Relaxed structures from a DFT study of atomic N adsorbed on bare θ-TaN(0001), ending in Ta

They can include metastable forms and reference structures, such as a clean host or a free molecule. Learned potentials proposed many of the starting structures, and made any amorphous part.

A slab (N37Ta48), relaxed in r2SCAN+rVV10 with the first 36 atoms held:
85
Lattice="10.1499 0 0 -5.0749 8.79 0 0 0 26" pbc="T T F"
Ta 0 0 5
Ta 5.075 0 5
Ta 2.537 1.465 5
Ta 7.612 1.465 5
Ta 0 2.93 5
Ta 5.075 2.93 5
Ta -2.537 4.395 5
Ta 2.537 4.395 5
Ta 0 5.86 5
Ta 5.075 5.86 5
Ta -2.537 7.325 5
Ta 2.537 7.325 5
N 3.383 0 6.44
N 8.458 0 6.44
N 0.846 1.465 6.44
N 5.921 1.465 6.44
N -1.692 2.93 6.44
N 3.383 2.93 6.44
N 0.846 4.395 6.44
N 5.921 4.395 6.44
N -1.692 5.86 6.44
N 3.383 5.86 6.44
N -4.229 7.325 6.44
N 0.846 7.325 6.44
Ta 0 0 7.88
Ta 5.075 0 7.88
Ta 2.537 1.465 7.88
Ta 7.612 1.465 7.88
Ta 0 2.93 7.88
Ta 5.075 2.93 7.88
Ta -2.537 4.395 7.88
Ta 2.537 4.395 7.88
Ta 0 5.86 7.88
Ta 5.075 5.86 7.88
Ta -2.537 7.325 7.88
Ta 2.537 7.325 7.88
N 8.458 0 9.32
N 0.843 1.468 9.325
N 5.921 1.464 9.319
N -1.689 2.932 9.329
N 3.382 2.929 9.32
N 0.842 4.393 9.329
N 5.923 4.395 9.322
N -1.69 5.856 9.331
N 3.383 5.859 9.319
N -4.228 7.326 9.32
N 0.844 7.322 9.322
N -1.694 8.789 9.32
Ta -0.001 0.002 10.764
Ta 2.537 1.466 10.765
Ta 7.611 1.464 10.765
Ta -0.002 2.932 10.784
Ta 5.074 2.929 10.761
Ta -2.538 4.397 10.783
Ta 2.539 4.395 10.766
Ta -0.002 5.861 10.783
Ta 5.076 5.862 10.761
Ta -2.534 7.319 10.773
Ta 2.537 7.325 10.761
Ta -0.002 8.789 10.761
N 3.376 0.001 12.177
N 5.914 1.45 12.169
N 0.841 1.469 12.194
N 3.389 2.921 12.171
N 8.446 2.916 12.195
N 0.863 4.396 12.196
N 5.893 4.401 12.157
N -1.699 5.869 12.193
N 3.398 5.858 12.17
N -4.229 7.331 12.177
N 0.852 7.349 12.157
N 3.385 8.78 12.17
Ta 0.005 0.001 13.636
Ta 7.581 1.405 13.639
Ta 2.533 1.457 13.637
Ta 5.067 2.891 13.637
Ta 2.606 4.389 13.638
Ta 5.097 5.847 13.639
Ta 2.572 7.312 13.636
Ta -2.562 7.362 13.646
Ta -0.001 8.763 13.638
Ta 0.015 2.899 13.707
Ta 7.537 4.285 13.693
Ta 0.135 5.864 13.695
N -0.98 4.622 14.678

A slab (N37Ta48), relaxed in rev-vdW-DF2 with the first 36 atoms held:
85
Lattice="10.1844 0 0 -5.0922 8.8199 0 0 0 26.0884" pbc="T T F"
Ta 0 0 5.017
Ta 5.092 0 5.017
Ta 2.546 1.47 5.017
Ta 7.638 1.47 5.017
Ta 0 2.94 5.017
Ta 5.092 2.94 5.017
Ta -2.546 4.41 5.017
Ta 2.546 4.41 5.017
Ta 0 5.88 5.017
Ta 5.092 5.88 5.017
Ta -2.546 7.35 5.017
Ta 2.546 7.35 5.017
N 3.394 0 6.462
N 8.487 0 6.462
N 0.849 1.47 6.462
N 5.941 1.47 6.462
N -1.698 2.94 6.462
N 3.395 2.94 6.462
N 0.849 4.41 6.462
N 5.941 4.41 6.462
N -1.698 5.88 6.462
N 3.394 5.88 6.462
N -4.243 7.35 6.462
N 0.849 7.35 6.462
Ta 0 0 7.907
Ta 5.092 0 7.907
Ta 2.546 1.47 7.907
Ta 7.638 1.47 7.907
Ta 0 2.94 7.907
Ta 5.092 2.94 7.907
Ta -2.546 4.41 7.907
Ta 2.546 4.41 7.907
Ta 0 5.88 7.907
Ta 5.092 5.88 7.907
Ta -2.546 7.35 7.907
Ta 2.546 7.35 7.907
N 3.393 -0.001 9.353
N 8.487 0 9.355
N 0.848 1.471 9.353
N 5.939 1.467 9.354
N 3.394 2.94 9.355
N 8.485 2.94 9.354
N 0.849 4.411 9.353
N 5.942 4.408 9.354
N -1.698 5.879 9.356
N 3.396 5.88 9.353
N 0.849 7.348 9.353
N -4.243 7.351 9.353
Ta -0.001 0.003 10.805
Ta 2.545 1.472 10.804
Ta 7.637 1.468 10.805
Ta -0.003 2.945 10.804
Ta 5.091 2.938 10.805
Ta 2.549 4.411 10.805
Ta 7.636 4.405 10.808
Ta 0.004 5.88 10.807
Ta 5.098 5.88 10.804
Ta 2.548 7.35 10.804
Ta -2.548 7.354 10.807
Ta -0.003 8.815 10.804
N 3.389 0.004 12.219
N 8.487 -0.001 12.218
N 0.842 1.48 12.221
N 5.934 1.459 12.22
N 3.394 2.94 12.218
N 8.483 2.935 12.219
N 0.854 4.411 12.217
N 5.939 4.404 12.218
N -1.699 5.877 12.21
N 3.407 5.879 12.221
N 0.855 7.346 12.219
N -4.246 7.355 12.217
Ta -0.004 0.009 13.687
Ta 5.1 0.013 13.673
Ta 2.544 1.478 13.687
Ta 7.633 1.454 13.686
Ta 0.008 2.927 13.673
Ta 5.081 2.928 13.686
Ta -2.539 4.423 13.733
Ta 2.556 4.412 13.687
Ta -0.016 5.875 13.726
Ta 5.077 5.881 13.673
Ta -2.542 7.334 13.726
Ta 2.554 7.352 13.687
N -1.697 5.881 14.864

A slab (N37Ta48), relaxed in vdW-DF2 with the first 36 atoms held:
85
Lattice="10.427 0 0 -5.2135 9.03 0 0 0 26.7098" pbc="T T F"
Ta 0 0 5.136
Ta 5.214 0 5.136
Ta 2.606 1.505 5.136
Ta 7.82 1.505 5.136
Ta 0 3.01 5.136
Ta 5.214 3.01 5.136
Ta -2.606 4.515 5.136
Ta 2.606 4.515 5.136
Ta 0 6.02 5.136
Ta 5.213 6.02 5.136
Ta -2.606 7.525 5.136
Ta 2.606 7.525 5.136
N 3.475 0 6.616
N 8.689 0 6.616
N 0.869 1.505 6.616
N 6.083 1.505 6.616
N -1.738 3.01 6.616
N 3.475 3.01 6.616
N 0.869 4.515 6.616
N 6.083 4.515 6.616
N -1.738 6.02 6.616
N 3.475 6.02 6.616
N -4.345 7.525 6.616
N 0.869 7.525 6.616
Ta 0 0 8.095
Ta 5.214 0 8.095
Ta 2.606 1.505 8.095
Ta 7.82 1.505 8.095
Ta 0 3.01 8.095
Ta 5.214 3.01 8.095
Ta -2.606 4.515 8.095
Ta 2.606 4.515 8.095
Ta 0 6.02 8.095
Ta 5.213 6.02 8.095
Ta -2.606 7.525 8.095
Ta 2.606 7.525 8.095
N 8.689 -0.001 9.576
N 0.868 1.506 9.575
N 6.081 1.503 9.575
N 3.475 3.01 9.576
N 8.687 3.01 9.576
N 0.869 4.516 9.575
N 6.084 4.513 9.575
N -1.738 6.019 9.577
N 3.477 6.019 9.575
N -4.343 7.525 9.575
N 0.869 7.522 9.575
N -1.74 9.029 9.575
Ta -0.001 0.003 11.062
Ta 2.605 1.507 11.062
Ta 7.818 1.503 11.062
Ta -0.003 3.016 11.062
Ta 5.212 3.007 11.062
Ta 2.609 4.516 11.062
Ta 7.817 4.51 11.067
Ta 0.004 6.02 11.066
Ta 5.22 6.02 11.062
Ta -2.609 7.529 11.066
Ta 2.609 7.524 11.062
Ta -0.004 9.024 11.062
N 3.467 0.005 12.501
N 8.688 -0.001 12.499
N 0.86 1.517 12.503
N 6.075 1.492 12.502
N 3.475 3.009 12.499
N 8.682 3.003 12.501
N 0.877 4.518 12.5
N 6.08 4.505 12.501
N -1.74 6.017 12.49
N 3.49 6.018 12.503
N -4.346 7.533 12.5
N 0.878 7.52 12.501
Ta 5.227 0.023 14.003
Ta 10.421 0.006 14.02
Ta 2.608 1.513 14.019
Ta 7.819 1.485 14.018
Ta 0.012 2.987 14.003
Ta 5.197 2.999 14.018
Ta 2.615 4.513 14.02
Ta 5.187 6.019 14.003
Ta 2.613 7.53 14.019
Ta -2.6 4.527 14.076
Ta -0.016 6.016 14.067
Ta -2.602 7.51 14.067
N -1.739 6.018 15.201

A slab (N37Ta48), relaxed in RPBE with the first 36 atoms held:
85
Lattice="10.2676 0 0 -5.1338 8.892 0 0 0 26.3016" pbc="T T F"
Ta 0 0 5.058
Ta 5.134 0 5.058
Ta 2.566 1.482 5.058
Ta 7.7 1.482 5.058
Ta 0 2.964 5.058
Ta 5.134 2.964 5.058
Ta -2.566 4.446 5.058
Ta 2.566 4.446 5.058
Ta 0 5.928 5.058
Ta 5.134 5.928 5.058
Ta -2.566 7.41 5.058
Ta 2.566 7.41 5.058
N 3.422 0 6.515
N 8.556 0 6.515
N 0.856 1.482 6.515
N 5.99 1.482 6.515
N -1.712 2.964 6.515
N 3.422 2.964 6.515
N 0.856 4.446 6.515
N 5.99 4.446 6.515
N -1.712 5.928 6.515
N 3.422 5.928 6.515
N -4.278 7.41 6.515
N 0.856 7.41 6.515
Ta 0 0 7.971
Ta 5.134 0 7.971
Ta 2.566 1.482 7.971
Ta 7.7 1.482 7.971
Ta 0 2.964 7.971
Ta 5.134 2.964 7.971
Ta -2.566 4.446 7.971
Ta 2.566 4.446 7.971
Ta 0 5.928 7.971
Ta 5.134 5.928 7.971
Ta -2.566 7.41 7.971
Ta 2.566 7.41 7.971
N 8.556 -0.001 9.431
N 0.854 1.483 9.429
N 5.988 1.479 9.429
N 3.422 2.963 9.431
N 8.554 2.964 9.43
N 0.855 4.447 9.43
N 5.991 4.444 9.43
N -1.712 5.927 9.433
N 3.424 5.927 9.429
N -4.277 7.41 9.43
N 0.856 7.407 9.43
N -1.714 8.891 9.43
Ta 0 0.002 10.893
Ta 2.565 1.484 10.892
Ta 7.699 1.48 10.893
Ta -0.003 2.969 10.892
Ta 5.133 2.962 10.892
Ta 2.569 4.447 10.893
Ta 7.698 4.441 10.898
Ta 0.004 5.928 10.896
Ta 5.14 5.928 10.892
Ta -2.569 7.413 10.896
Ta 2.569 7.41 10.892
Ta -0.003 8.886 10.892
N 3.417 0.005 12.317
N 0.848 1.492 12.319
N 5.983 1.47 12.317
N 3.422 2.963 12.315
N 8.552 2.957 12.316
N 0.862 4.446 12.316
N 5.985 4.439 12.316
N -1.713 5.925 12.308
N 3.435 5.926 12.319
N -4.281 7.416 12.315
N 0.863 7.408 12.317
N 3.422 8.891 12.315
Ta -0.005 0.008 13.797
Ta 5.144 0.018 13.781
Ta 2.566 1.491 13.797
Ta 7.697 1.463 13.795
Ta 0.009 2.947 13.781
Ta 5.119 2.952 13.795
Ta 2.576 4.446 13.797
Ta -0.019 5.925 13.843
Ta 5.115 5.927 13.781
Ta -2.56 7.392 13.843
Ta 2.575 7.414 13.797
Ta -2.558 4.461 13.852
N -1.713 5.926 14.985
